Relaxed structures from a DFT study of the Σ29 (730)[001] symmetric tilt grain boundary in fcc Ir

They can include metastable forms and reference structures, such as a clean host or a free molecule. Learned potentials proposed many of the starting structures, and made any amorphous part.

One form of the boundary (Ir94), relaxed in r2SCAN:
94
Lattice="3.845 0 0 0 14.6412 0 0 0 24.5548" pbc="T T T"
Ir 2.884 12.226 0.303
Ir 0.961 1.907 0.548
Ir 2.884 6.185 0.796
Ir 0.961 10.478 1.011
Ir 2.884 0.133 1.257
Ir 0.961 4.443 1.53
Ir 2.884 8.739 1.724
Ir 0.961 12.988 2.024
Ir 2.884 2.658 2.306
Ir 0.961 6.946 2.52
Ir 2.884 11.218 2.842
Ir 0.961 0.89 3.036
Ir 2.884 5.184 3.379
Ir 0.961 9.46 3.564
Ir 2.884 13.75 3.8
Ir 0.961 3.394 3.986
Ir 2.884 7.725 4.137
Ir 0.961 11.96 4.61
Ir 2.884 1.699 4.823
Ir 2.884 10.136 5.311
Ir 0.961 5.557 5.399
Ir 0.961 14.439 5.374
Ir 2.884 7.118 6.431
Ir 2.884 12.878 6.407
Ir 0.961 2.815 6.495
Ir 0.961 9.02 6.983
Ir 2.884 4.639 7.196
Ir 0.961 0.404 7.668
Ir 2.884 10.714 7.819
Ir 0.961 6.43 8.006
Ir 2.884 2.14 8.242
Ir 0.961 12.505 8.427
Ir 2.884 8.211 8.769
Ir 0.961 3.897 8.964
Ir 2.884 14.267 9.285
Ir 0.961 9.978 9.499
Ir 2.884 5.667 9.781
Ir 0.961 1.418 10.081
Ir 2.884 11.763 10.276
Ir 0.961 7.453 10.548
Ir 2.884 3.158 10.795
Ir 0.961 13.505 11.01
Ir 2.884 9.227 11.257
Ir 0.961 4.905 11.502
Ir 2.884 0.634 11.811
Ir 0.961 10.981 12.041
Ir 2.884 6.687 12.272
Ir 0.961 2.415 12.58
Ir 2.884 12.735 12.826
Ir 0.961 8.457 13.073
Ir 2.884 4.163 13.288
Ir 0.961 14.509 13.535
Ir 2.884 10.199 13.807
Ir 0.961 5.903 14.002
Ir 2.884 1.654 14.302
Ir 0.961 11.984 14.583
Ir 2.884 7.695 14.798
Ir 0.961 3.424 15.119
Ir 2.884 13.751 15.314
Ir 0.961 9.457 15.656
Ir 2.884 5.181 15.841
Ir 0.961 0.891 16.077
Ir 2.884 11.248 16.264
Ir 0.961 6.916 16.415
Ir 2.884 2.682 16.887
Ir 0.961 12.942 17.1
Ir 0.961 4.505 17.588
Ir 2.884 0.202 17.652
Ir 2.884 9.084 17.676
Ir 0.961 1.764 18.684
Ir 0.961 7.523 18.709
Ir 2.884 11.826 18.772
Ir 2.884 5.621 19.26
Ir 0.961 10.002 19.473
Ir 2.884 14.237 19.946
Ir 0.961 3.927 20.097
Ir 2.884 8.212 20.283
Ir 0.961 12.502 20.519
Ir 2.884 2.136 20.704
Ir 0.961 6.43 21.047
Ir 2.884 10.744 21.241
Ir 0.961 0.374 21.563
Ir 2.884 4.663 21.777
Ir 0.961 8.974 22.059
Ir 2.884 13.223 22.358
Ir 0.961 2.878 22.553
Ir 2.884 7.188 22.825
Ir 0.961 11.483 23.072
Ir 2.884 1.136 23.287
Ir 0.961 5.414 23.535
Ir 2.884 9.736 23.78
Ir 0.961 14.007 24.088
Ir 2.884 3.66 24.319
Ir 0.961 7.955 24.55

One form of the boundary (Ir190), relaxed in r2SCAN:
190
Lattice="7.69 0 0 3.845 14.6412 0 0 0 24.8442" pbc="T T T"
Ir 9.671 8.474 0.001
Ir 3.91 12.765 0.245
Ir 7.744 12.764 0.246
Ir 1.975 2.439 0.421
Ir 5.822 2.406 0.435
Ir 3.913 6.738 0.734
Ir 7.736 6.726 0.724
Ir 5.83 11.011 0.987
Ir 9.681 10.983 1.052
Ir 3.901 0.647 1.204
Ir 7.751 0.641 1.212
Ir 5.819 4.946 1.443
Ir 1.971 4.963 1.47
Ir 7.76 9.223 1.803
Ir 3.916 9.215 1.852
Ir 5.826 13.537 2.019
Ir 9.673 13.509 2.013
Ir 3.893 3.209 2.157
Ir 7.737 3.207 2.157
Ir 1.965 7.468 2.501
Ir 5.84 7.489 2.508
Ir 3.924 11.744 2.796
Ir 7.764 11.764 2.804
Ir 1.977 1.416 2.938
Ir 5.822 1.387 2.944
Ir 3.873 5.702 3.233
Ir 7.743 5.709 3.248
Ir 5.883 10.057 3.456
Ir 9.703 9.991 3.665
Ir 3.904 14.273 3.796
Ir 7.75 14.277 3.797
Ir 1.96 3.939 3.929
Ir 5.795 3.929 3.957
Ir 3.905 2.118 4.503
Ir 7.748 2.123 4.504
Ir 7.939 8.071 4.462
Ir 5.836 12.494 4.483
Ir 9.687 12.477 4.46
Ir 3.496 7.925 4.556
Ir 5.784 6.413 4.922
Ir 1.954 0.482 5.615
Ir 5.8 0.48 5.63
Ir 5.687 8.944 5.609
Ir 7.802 10.747 5.581
Ir 7.708 4.741 5.664
Ir 3.81 4.774 5.668
Ir 3.758 10.915 5.885
Ir 1.873 6.634 6.326
Ir 7.626 2.349 6.864
Ir 3.761 2.359 6.858
Ir 5.693 12.725 6.902
Ir 9.538 12.71 6.908
Ir 3.704 8.424 7.085
Ir 7.697 8.414 7.071
Ir 1.883 4.145 7.399
Ir 5.722 4.129 7.425
Ir 3.801 14.474 7.564
Ir 7.63 14.473 7.561
Ir 9.536 10.202 7.74
Ir 5.713 10.219 7.809
Ir 3.807 5.926 8.074
Ir 7.621 5.92 8.07
Ir 5.709 1.614 8.412
Ir 1.861 1.635 8.451
Ir 3.784 11.961 8.565
Ir 7.629 11.977 8.579
Ir 5.709 7.677 8.823
Ir 9.548 7.68 8.856
Ir 3.789 3.425 9.232
Ir 7.638 3.434 9.234
Ir 5.711 13.755 9.381
Ir 9.557 13.754 9.365
Ir 3.785 9.452 9.582
Ir 7.631 9.45 9.573
Ir 1.863 5.185 9.912
Ir 5.708 5.175 9.875
Ir 3.784 0.863 10.149
Ir 7.629 0.869 10.157
Ir 5.71 11.213 10.326
Ir 9.553 11.209 10.329
Ir 3.81 6.936 10.611
Ir 7.606 6.937 10.612
Ir 5.708 2.633 10.905
Ir 1.865 2.645 10.953
Ir 3.788 12.984 11.112
Ir 7.638 12.987 11.118
Ir 5.714 8.699 11.368
Ir 9.561 8.684 11.365
Ir 3.771 4.43 11.696
Ir 7.642 4.433 11.702
Ir 1.862 0.116 11.908
Ir 5.708 0.116 11.906
Ir 3.8 10.443 12.111
Ir 7.625 10.441 12.106
Ir 1.864 6.167 12.423
Ir 5.706 6.161 12.416
Ir 3.791 1.877 12.668
Ir 7.625 1.876 12.667
Ir 9.56 12.202 12.843
Ir 5.713 12.236 12.857
Ir 3.799 7.915 13.146
Ir 7.622 7.903 13.156
Ir 5.705 3.63 13.409
Ir 1.854 3.658 13.475
Ir 3.784 14 13.634
Ir 7.634 13.995 13.626
Ir 5.716 9.696 13.865
Ir 9.564 9.678 13.892
Ir 3.775 5.419 14.225
Ir 7.619 5.427 14.274
Ir 1.862 1.132 14.435
Ir 5.709 1.105 14.441
Ir 3.798 11.435 14.579
Ir 7.641 11.433 14.579
Ir 5.695 7.152 14.93
Ir 9.57 7.173 14.923
Ir 3.77 2.877 15.226
Ir 7.611 2.898 15.218
Ir 9.558 13.225 15.36
Ir 5.713 13.254 15.366
Ir 3.792 8.932 15.67
Ir 7.662 8.939 15.655
Ir 5.652 4.584 15.878
Ir 1.832 4.65 16.087
Ir 3.785 0.364 16.219
Ir 7.631 0.368 16.218
Ir 5.74 10.712 16.379
Ir 9.575 10.703 16.351
Ir 5.699 2.147 16.905
Ir 1.848 2.164 16.883
Ir 3.596 6.57 16.884
Ir 3.787 12.518 16.926
Ir 7.63 12.523 16.925
Ir 8.039 6.717 16.978
Ir 5.751 8.228 17.344
Ir 3.733 3.895 18.003
Ir 5.848 5.698 18.031
Ir 9.581 14.159 18.037
Ir 3.827 9.9 18.086
Ir 7.725 9.867 18.09
Ir 5.735 14.161 18.052
Ir 7.777 3.726 18.307
Ir 9.662 8.007 18.748
Ir 1.997 1.932 19.33
Ir 5.842 1.916 19.324
Ir 3.909 12.292 19.286
Ir 7.774 12.282 19.28
Ir 3.838 6.227 19.493
Ir 7.831 6.217 19.507
Ir 5.813 10.512 19.847
Ir 9.652 10.496 19.821
Ir 0.044 0.167 19.986
Ir 3.905 0.168 19.984
Ir 1.999 4.439 20.162
Ir 5.822 4.422 20.232
Ir 3.914 8.721 20.492
Ir 7.728 8.715 20.497
Ir 5.826 13.027 20.834
Ir 9.674 13.006 20.873
Ir 3.906 2.664 21.001
Ir 7.751 2.68 20.987
Ir 5.826 6.965 21.246
Ir 1.987 6.961 21.278
Ir 3.897 11.207 21.656
Ir 7.745 11.217 21.654
Ir 1.978 0.887 21.787
Ir 5.824 0.886 21.803
Ir 3.904 5.191 21.995
Ir 7.75 5.189 22.004
Ir 5.827 9.466 22.297
Ir 9.671 9.456 22.334
Ir 3.906 13.772 22.579
Ir 7.751 13.779 22.571
Ir 5.825 3.429 22.748
Ir 1.982 3.433 22.751
Ir 3.929 7.705 23.034
Ir 7.725 7.705 23.033
Ir 5.826 12.008 23.327
Ir 9.67 11.996 23.376
Ir 3.897 1.655 23.541
Ir 7.747 1.657 23.534
Ir 5.821 5.942 23.79
Ir 1.974 5.957 23.788
Ir 3.893 10.208 24.125
Ir 7.764 10.211 24.118
Ir 5.827 14.525 24.328
Ir 9.673 14.525 24.33
Ir 3.91 4.201 24.529
Ir 7.735 4.198 24.533
Ir 5.829 8.48 24.838

One form of the boundary (Ir94), relaxed in r2SCAN:
94
Lattice="3.845 0 0 0 14.6412 0 0 0 24.573" pbc="T T T"
Ir 1.922 1.469 0.053
Ir 0 5.77 0.255
Ir 1.922 10.087 0.395
Ir 0 14.362 0.793
Ir 1.922 3.978 1.091
Ir 0 8.295 1.202
Ir 1.922 12.603 1.443
Ir 0 2.234 1.845
Ir 1.922 6.541 1.968
Ir 0 10.854 2.101
Ir 1.922 0.472 2.602
Ir 0 4.757 2.792
Ir 1.922 9.062 2.905
Ir 0 13.327 3.307
Ir 1.922 2.979 3.696
Ir 0 7.256 3.78
Ir 1.922 11.564 3.951
Ir 0 1.187 4.334
Ir 1.922 5.513 4.418
Ir 0 9.804 4.475
Ir 1.922 14.063 5.114
Ir 0 3.422 5.748
Ir 1.922 7.823 5.704
Ir 0 12.174 5.675
Ir 1.922 5.047 6.794
Ir 0 9.366 6.789
Ir 0 0.654 6.867
Ir 1.922 11.229 7.33
Ir 0 6.878 7.455
Ir 1.922 2.532 7.574
Ir 0 12.933 8.102
Ir 1.922 8.659 8.329
Ir 0 4.309 8.393
Ir 1.922 0.059 8.66
Ir 0 10.44 9.11
Ir 1.922 6.111 9.21
Ir 0 1.777 9.381
Ir 1.922 12.19 9.81
Ir 0 7.859 10.041
Ir 1.922 3.554 10.172
Ir 0 13.958 10.548
Ir 1.922 9.66 10.851
Ir 0 5.33 10.968
Ir 1.922 1.048 11.229
Ir 0 11.436 11.575
Ir 1.922 7.091 11.732
Ir 0 2.776 11.918
Ir 1.922 13.172 12.34
Ir 0 8.872 12.542
Ir 1.922 4.554 12.681
Ir 0 0.279 13.079
Ir 1.922 10.664 13.377
Ir 0 6.346 13.489
Ir 1.922 2.038 13.73
Ir 0 12.407 14.131
Ir 1.922 8.1 14.255
Ir 0 3.788 14.388
Ir 1.922 14.169 14.888
Ir 0 9.884 15.079
Ir 1.922 5.58 15.191
Ir 0 1.315 15.593
Ir 1.922 11.663 15.982
Ir 0 7.385 16.066
Ir 1.922 3.077 16.237
Ir 0 13.454 16.62
Ir 1.922 9.128 16.705
Ir 0 4.837 16.761
Ir 1.922 0.578 17.401
Ir 0 2.467 17.962
Ir 1.922 6.818 17.99
Ir 0 11.22 18.034
Ir 0 5.276 19.076
Ir 1.922 9.594 19.08
Ir 0 13.987 19.154
Ir 1.922 3.412 19.616
Ir 0 7.763 19.741
Ir 1.922 12.109 19.861
Ir 0 1.709 20.389
Ir 1.922 5.982 20.615
Ir 0 10.332 20.679
Ir 1.922 14.582 20.947
Ir 0 4.201 21.396
Ir 1.922 8.53 21.496
Ir 0 12.864 21.668
Ir 1.922 2.451 22.097
Ir 0 6.782 22.327
Ir 1.922 11.088 22.458
Ir 0 0.683 22.834
Ir 1.922 4.981 23.138
Ir 0 9.311 23.254
Ir 1.922 13.593 23.516
Ir 0 3.205 23.862
Ir 1.922 7.55 24.019
Ir 0 11.865 24.204

One form of the boundary (Ir94), relaxed in r2SCAN:
94
Lattice="3.845 0 0 0 14.6412 0 0 0 24.5366" pbc="T T T"
Ir 0 4.155 0.051
Ir 1.922 8.462 0.284
Ir 0 12.728 0.526
Ir 1.922 2.384 0.833
Ir 0 6.696 1.021
Ir 1.922 10.981 1.299
Ir 0 0.625 1.578
Ir 1.922 4.936 1.765
Ir 0 9.234 2.072
Ir 1.922 13.499 2.314
Ir 0 3.166 2.548
Ir 1.922 7.457 2.778
Ir 0 11.749 3.092
Ir 1.922 1.37 3.363
Ir 0 5.698 3.515
Ir 1.922 9.988 3.848
Ir 0 14.278 4.128
Ir 1.922 3.915 4.271
Ir 0 8.211 4.555
Ir 1.922 12.454 4.732
Ir 0 2.148 5.099
Ir 1.922 6.424 5.27
Ir 1.922 0.431 5.912
Ir 0 4.685 6.031
Ir 0 10.912 6.025
Ir 1.922 8.871 6.208
Ir 1.922 3.012 6.755
Ir 0 7.161 7.07
Ir 1.922 12.736 7.151
Ir 1.922 5.416 7.715
Ir 0 14.482 7.797
Ir 1.922 10.332 8.111
Ir 1.922 1.55 8.658
Ir 0 3.591 8.842
Ir 0 12.006 8.836
Ir 1.922 7.752 8.955
Ir 1.922 13.744 9.596
Ir 0 9.469 9.768
Ir 1.922 5.133 10.134
Ir 0 0.891 10.312
Ir 1.922 11.236 10.595
Ir 0 6.957 10.738
Ir 1.922 2.667 11.018
Ir 0 13.019 11.351
Ir 1.922 8.691 11.503
Ir 0 4.429 11.775
Ir 1.922 0.136 12.089
Ir 0 10.486 12.319
Ir 1.922 6.179 12.552
Ir 0 1.913 12.794
Ir 1.922 12.257 13.102
Ir 0 7.945 13.289
Ir 1.922 3.66 13.567
Ir 0 14.017 13.846
Ir 1.922 9.705 14.033
Ir 0 5.407 14.341
Ir 1.922 1.142 14.582
Ir 0 11.476 14.816
Ir 1.922 7.184 15.046
Ir 0 2.892 15.36
Ir 1.922 13.271 15.632
Ir 0 8.943 15.783
Ir 1.922 4.653 16.117
Ir 0 0.363 16.397
Ir 1.922 10.726 16.54
Ir 0 6.43 16.823
Ir 1.922 2.187 17.001
Ir 0 12.493 17.367
Ir 1.922 8.217 17.539
Ir 1.922 14.21 18.18
Ir 0 3.73 18.293
Ir 0 9.956 18.299
Ir 1.922 5.771 18.477
Ir 1.922 11.63 19.023
Ir 0 7.48 19.338
Ir 1.922 1.905 19.419
Ir 1.922 9.226 19.984
Ir 0 0.16 20.065
Ir 1.922 4.309 20.38
Ir 1.922 13.091 20.926
Ir 0 2.636 21.104
Ir 0 11.05 21.11
Ir 1.922 6.889 21.223
Ir 1.922 0.897 21.864
Ir 0 5.172 22.036
Ir 1.922 9.508 22.402
Ir 0 13.751 22.58
Ir 1.922 3.405 22.863
Ir 0 7.684 23.006
Ir 1.922 11.974 23.286
Ir 0 1.622 23.62
Ir 1.922 5.95 23.772
Ir 0 10.213 24.043
Ir 1.922 14.505 24.357

The cleaved cell (Ir94), relaxed in r2SCAN:
94
Lattice="3.845 0 0 0 14.6412 0 0 0 37.5548" pbc="T T F"
Ir 2.884 7.188 7.015
Ir 0.962 2.902 7.253
Ir 2.884 13.247 7.502
Ir 0.962 8.905 7.696
Ir 2.884 4.648 7.899
Ir 0.962 0.367 8.156
Ir 2.884 10.716 8.38
Ir 0.962 6.394 8.545
Ir 2.884 2.104 8.796
Ir 0.962 12.478 9.043
Ir 2.884 8.222 9.372
Ir 0.962 3.932 9.616
Ir 2.884 14.281 9.879
Ir 0.962 10.001 10.122
Ir 2.884 5.693 10.406
Ir 0.962 1.401 10.644
Ir 2.884 11.734 10.86
Ir 0.962 7.446 11.128
Ir 2.884 3.149 11.368
Ir 0.962 13.501 11.615
Ir 2.884 9.216 11.857
Ir 0.962 4.9 12.105
Ir 2.884 0.624 12.395
Ir 0.962 10.976 12.668
Ir 2.884 6.681 12.897
Ir 0.962 2.389 13.147
Ir 2.884 12.718 13.397
Ir 0.962 8.441 13.661
Ir 2.884 4.151 13.887
Ir 0.962 14.505 14.132
Ir 2.884 10.19 14.413
Ir 0.962 5.898 14.609
Ir 2.884 1.655 14.908
Ir 0.962 11.98 15.185
Ir 2.884 7.69 15.411
Ir 0.962 3.41 15.702
Ir 2.884 13.743 15.901
Ir 0.962 9.452 16.251
Ir 2.884 5.172 16.435
Ir 0.962 0.885 16.668
Ir 2.884 11.244 16.864
Ir 0.962 6.905 17.024
Ir 2.884 2.677 17.482
Ir 0.962 12.948 17.697
Ir 2.884 0.199 18.241
Ir 0.962 4.489 18.186
Ir 2.884 9.085 18.282
Ir 0.962 1.765 19.273
Ir 0.962 7.52 19.313
Ir 2.884 11.81 19.369
Ir 2.884 5.628 19.858
Ir 0.962 9.998 20.073
Ir 2.884 14.226 20.531
Ir 0.962 3.924 20.691
Ir 2.884 8.206 20.887
Ir 0.962 12.493 21.12
Ir 2.884 2.131 21.304
Ir 0.962 6.423 21.654
Ir 2.884 10.731 21.853
Ir 0.962 0.369 22.144
Ir 2.884 4.66 22.37
Ir 0.962 8.975 22.647
Ir 2.884 13.219 22.945
Ir 0.962 2.869 23.142
Ir 2.884 7.185 23.423
Ir 0.962 11.472 23.668
Ir 2.884 1.12 23.894
Ir 0.962 5.398 24.158
Ir 2.884 9.71 24.408
Ir 0.962 14.002 24.658
Ir 2.884 3.655 24.887
Ir 0.962 7.945 25.16
Ir 2.884 12.221 25.45
Ir 0.962 1.895 25.698
Ir 2.884 6.181 25.939
Ir 0.962 10.47 26.187
Ir 2.884 0.125 26.427
Ir 0.962 4.413 26.694
Ir 2.884 8.722 26.911
Ir 0.962 13.013 27.149
Ir 2.884 2.681 27.433
Ir 0.962 6.961 27.676
Ir 2.884 11.253 27.939
Ir 0.962 0.902 28.183
Ir 2.884 5.157 28.511
Ir 0.962 9.425 28.759
Ir 2.884 13.715 29.01
Ir 0.962 3.395 29.175
Ir 2.884 7.687 29.399
Ir 0.962 11.969 29.656
Ir 2.884 1.584 29.859
Ir 0.962 5.926 30.052
Ir 2.884 10.222 30.302
Ir 0.962 14.509 30.539

The cleaved cell (Ir94), relaxed in r2SCAN:
94
Lattice="3.845 0 0 0 14.6412 0 0 0 37.5548" pbc="T T F"
Ir 2.884 7.193 6.649
Ir 0.962 2.9 6.889
Ir 0.962 8.896 7.331
Ir 2.884 4.658 7.532
Ir 0.962 0.416 7.86
Ir 2.884 10.677 8.055
Ir 0.962 6.392 8.178
Ir 2.884 2.107 8.424
Ir 0.962 12.521 8.74
Ir 2.884 8.228 9.02
Ir 0.962 3.925 9.25
Ir 2.884 14.256 9.461
Ir 0.962 10.018 9.741
Ir 2.884 5.711 10.032
Ir 0.962 1.404 10.277
Ir 2.884 11.752 10.458
Ir 0.962 7.448 10.77
Ir 2.884 3.166 11.016
Ir 0.962 13.515 11.238
Ir 2.884 9.222 11.496
Ir 0.962 4.908 11.73
Ir 2.884 0.633 12.027
Ir 0.962 10.992 12.28
Ir 2.884 6.687 12.527
Ir 0.962 2.393 12.761
Ir 2.884 12.735 13.03
Ir 0.962 8.454 13.295
Ir 2.884 4.16 13.523
Ir 0.962 14.506 13.758
Ir 2.884 10.198 14.044
Ir 0.962 5.907 14.239
Ir 2.884 1.654 14.519
Ir 0.962 11.984 14.805
Ir 2.884 7.695 15.037
Ir 0.962 3.419 15.333
Ir 2.884 13.751 15.533
Ir 0.962 9.46 15.881
Ir 2.884 5.18 16.059
Ir 0.962 0.897 16.297
Ir 2.884 11.252 16.493
Ir 0.962 6.91 16.653
Ir 2.884 2.682 17.097
Ir 0.962 12.954 17.326
Ir 0.962 4.494 17.814
Ir 2.884 0.208 17.868
Ir 2.884 9.087 17.904
Ir 0.962 1.78 18.897
Ir 0.962 7.524 18.943
Ir 2.884 11.81 18.997
Ir 2.884 5.628 19.49
Ir 0.962 9.999 19.702
Ir 2.884 14.228 20.155
Ir 0.962 3.931 20.324
Ir 2.884 8.207 20.513
Ir 0.962 12.499 20.747
Ir 2.884 2.136 20.92
Ir 0.962 6.43 21.286
Ir 2.884 10.733 21.482
Ir 0.962 0.37 21.775
Ir 2.884 4.665 21.998
Ir 0.962 8.978 22.277
Ir 2.884 13.222 22.575
Ir 0.962 2.869 22.777
Ir 2.884 7.189 23.051
Ir 0.962 11.477 23.289
Ir 2.884 1.134 23.504
Ir 0.962 5.401 23.788
Ir 2.884 9.713 24.042
Ir 0.962 14.011 24.289
Ir 2.884 3.656 24.525
Ir 0.962 7.94 24.788
Ir 2.884 12.22 25.077
Ir 0.962 1.908 25.318
Ir 2.884 6.188 25.572
Ir 0.962 10.468 25.797
Ir 2.884 0.136 26.05
Ir 0.962 4.426 26.32
Ir 2.884 8.725 26.546
Ir 0.962 12.999 26.783
Ir 2.884 2.661 27.103
Ir 0.962 6.966 27.314
Ir 2.884 11.245 27.544
Ir 0.962 0.924 27.826
Ir 2.884 5.161 28.137
Ir 0.962 9.441 28.366
Ir 2.884 13.772 28.534
Ir 0.962 3.426 28.812
Ir 2.884 7.698 29.046
Ir 0.962 11.928 29.403
Ir 2.884 1.579 29.509
Ir 0.962 5.938 29.686
Ir 2.884 10.25 29.957
Ir 0.962 14.455 30.223
Ir 2.884 12.741 30.906
